Relaxed structures: R-3m RbLuS2(10-14) on I4/mmm Sm2O2Te(103)

2 cells of RbLuS2(10-14) on 2 of Sm2O2Te(103), with [1-210] along [010]; the film is strained by +1.1% and −1.6% in the plane and +0.5% along its normal. The learned potential PET-MAD placed the film on the substrate, for up to three pairs of terminations. DFT then relaxed up to 6 Å on each side of the interface, with the rest of the substrate held and the rest of the film rigid, and the same atoms of each slab alone.

The interface (14 Lu, 28 O, 14 Rb, 28 S, 28 Sm and 14 Te atoms), relaxed in r2SCAN+rVV10:
126
Lattice="3.9914 0 0 0 17.437 0 0 0 51.84" pbc="T T F"
O 1.997 3.947 6.648
O 0.002 12.665 6.648
Sm 3.99 4.696 7.344
Te 1.985 7.798 7.253
Sm 1.994 13.415 7.344
Te 3.98 16.517 7.253
Sm 1.995 1.825 7.37
Sm 3.99 10.543 7.37
O 0 2.618 8.012
O 1.996 11.336 8.012
O 1.996 1.351 9.48
O 0 10.069 9.48
Te 2.002 5.001 10.046
Sm 3.989 7.877 10.002
Te 0.006 13.719 10.046
Sm 1.993 16.595 10.002
Sm 3.99 2.073 10.204
Sm 1.994 10.791 10.204
O 1.996 8.667 10.795
O 0 17.386 10.795
O 0 7.29 12.147
O 1.996 16.008 12.147
Sm 0 5.093 12.817
Sm 1.996 13.812 12.817
Te 1.996 2.245 12.872
Sm 1.996 8.116 12.927
Te 0 10.964 12.872
Sm 0 16.834 12.927
O 1.996 5.919 13.597
O 0 14.638 13.597
O 0 4.549 15.048
O 1.996 13.267 15.048
Sm 0 2.352 15.718
Sm 1.996 11.071 15.718
Sm 1.996 5.375 15.829
Te 0 8.223 15.774
Sm 0 14.094 15.829
Te 1.996 16.941 15.774
O 1.996 3.178 16.499
O 0 11.897 16.499
O 0 1.808 17.95
O 1.996 10.526 17.95
Sm 1.996 8.33 18.62
Sm 0 17.048 18.62
Sm 1.996 2.634 18.73
Te 0 5.482 18.675
Sm 0 11.353 18.73
Te 1.996 14.2 18.675
O 1.996 0.437 19.4
O 0 9.156 19.4
O 2.122 7.765 20.828
O 3.865 16.484 20.828
Sm 2.25 5.578 21.522
Sm 3.738 14.296 21.522
Sm 0.139 8.597 21.631
Sm 1.857 17.316 21.631
Te 0.364 2.804 21.693
Te 1.633 11.522 21.693
O 0.257 6.391 22.29
O 1.74 15.11 22.29
O 2.38 5.051 23.787
O 3.609 13.77 23.787
Te 2.325 8.68 24.336
Te 3.663 17.398 24.336
Sm 0.364 5.982 24.51
Sm 1.632 14.701 24.51
Sm 2.517 2.948 24.564
Sm 3.472 11.666 24.564
O 0.535 3.738 25.392
O 1.463 12.456 25.392
S 2.757 5.861 27.095
S 3.232 14.58 27.095
Lu 0.734 4.081 27.5
Rb 0.953 8.497 27.458
Lu 1.264 12.8 27.5
Rb 1.044 17.216 27.457
S 2.772 2.315 27.681
S 3.217 11.033 27.68
S 0.891 4.178 30.193
S 1.107 12.896 30.193
Rb 2.962 6.745 30.342
Rb 3.027 15.463 30.342
Lu 2.905 2.387 30.404
Lu 3.085 11.105 30.403
S 0.942 0.583 30.644
S 1.056 9.301 30.644
S 2.995 2.485 33.072
S 2.995 11.203 33.072
Lu 0.998 0.654 33.332
Rb 1 5.014 33.334
Lu 0.998 9.373 33.332
Rb 1 13.732 33.334
S 2.993 7.544 33.596
S 2.993 16.262 33.596
S 1 0.754 36.02
S 1 9.473 36.02
Rb 2.995 3.283 36.282
Lu 2.994 7.642 36.28
Rb 2.995 12.002 36.282
Lu 2.994 16.361 36.28
S 0.997 5.814 36.545
S 0.997 14.532 36.545
S 2.995 7.742 38.968
S 2.995 16.461 38.968
Rb 1 1.553 39.231
Lu 0.998 5.912 39.228
Rb 1 10.271 39.231
Lu 0.998 14.63 39.228
S 2.993 4.083 39.493
S 2.993 12.802 39.493
S 0.999 6.012 41.951
S 0.999 14.731 41.951
Lu 2.993 4.229 42.186
Rb 2.996 8.516 42.203
Lu 2.993 12.947 42.186
Rb 2.996 17.235 42.203
S 0.996 2.375 42.308
S 0.996 11.093 42.308
Lu 0.996 2.313 44.874
S 2.995 4.175 44.88
Lu 0.996 11.031 44.874
S 2.995 12.894 44.88
S 2.992 0.657 45.354
Rb 1.002 6.733 45.418
S 2.992 9.375 45.354
Rb 1.002 15.452 45.418

The strained slab of R-3m RbLuS2(10-14) alone (14 Lu, 14 Rb and 28 S atoms), relaxed in r2SCAN+rVV10:
56
Lattice="3.9914 0 0 0 17.437 0 0 0 32" pbc="T T F"
S 2.998 5.944 6.935
Rb 1.005 8.599 6.856
S 2.998 14.662 6.934
Rb 1.003 17.317 6.856
S 2.998 2.447 7.404
Lu 1.002 4.287 7.414
S 2.998 11.165 7.404
Lu 1.002 13.005 7.414
S 1.002 4.238 9.967
S 1.002 12.956 9.967
Lu 2.998 2.398 10.102
Rb 2.997 6.829 10.091
Lu 2.998 11.117 10.102
Rb 2.998 15.548 10.091
S 1.002 0.628 10.332
S 1.002 9.347 10.332
S 2.998 2.543 12.788
S 2.998 11.261 12.788
Lu 1.001 0.713 13.048
Lu 1.001 9.431 13.048
Rb 1.003 5.072 13.051
Rb 1.003 13.79 13.051
S 2.996 7.602 13.313
S 2.996 16.321 13.313
S 1.003 0.812 15.736
S 1.003 9.531 15.736
Rb 2.998 3.341 15.999
Lu 2.997 7.7 15.997
Rb 2.998 12.06 15.999
Lu 2.997 16.419 15.997
S 1 5.872 16.261
S 1 14.59 16.261
S 2.998 7.8 18.685
S 2.998 16.519 18.685
Rb 1.003 1.611 18.947
Lu 1.001 5.97 18.945
Rb 1.003 10.329 18.947
Lu 1.001 14.689 18.945
S 2.996 4.141 19.209
S 2.996 12.86 19.209
S 1.002 6.071 21.667
S 1.002 14.789 21.667
Lu 2.996 4.287 21.902
Rb 2.999 8.574 21.92
Lu 2.996 13.005 21.902
Rb 2.999 17.293 21.92
S 0.999 2.433 22.025
S 0.999 11.151 22.025
Lu 0.999 2.371 24.59
S 2.998 4.234 24.596
Lu 0.999 11.089 24.59
S 2.998 12.952 24.596
S 2.995 0.715 25.07
Rb 1.005 6.791 25.135
S 2.995 9.434 25.07
Rb 1.005 15.51 25.135
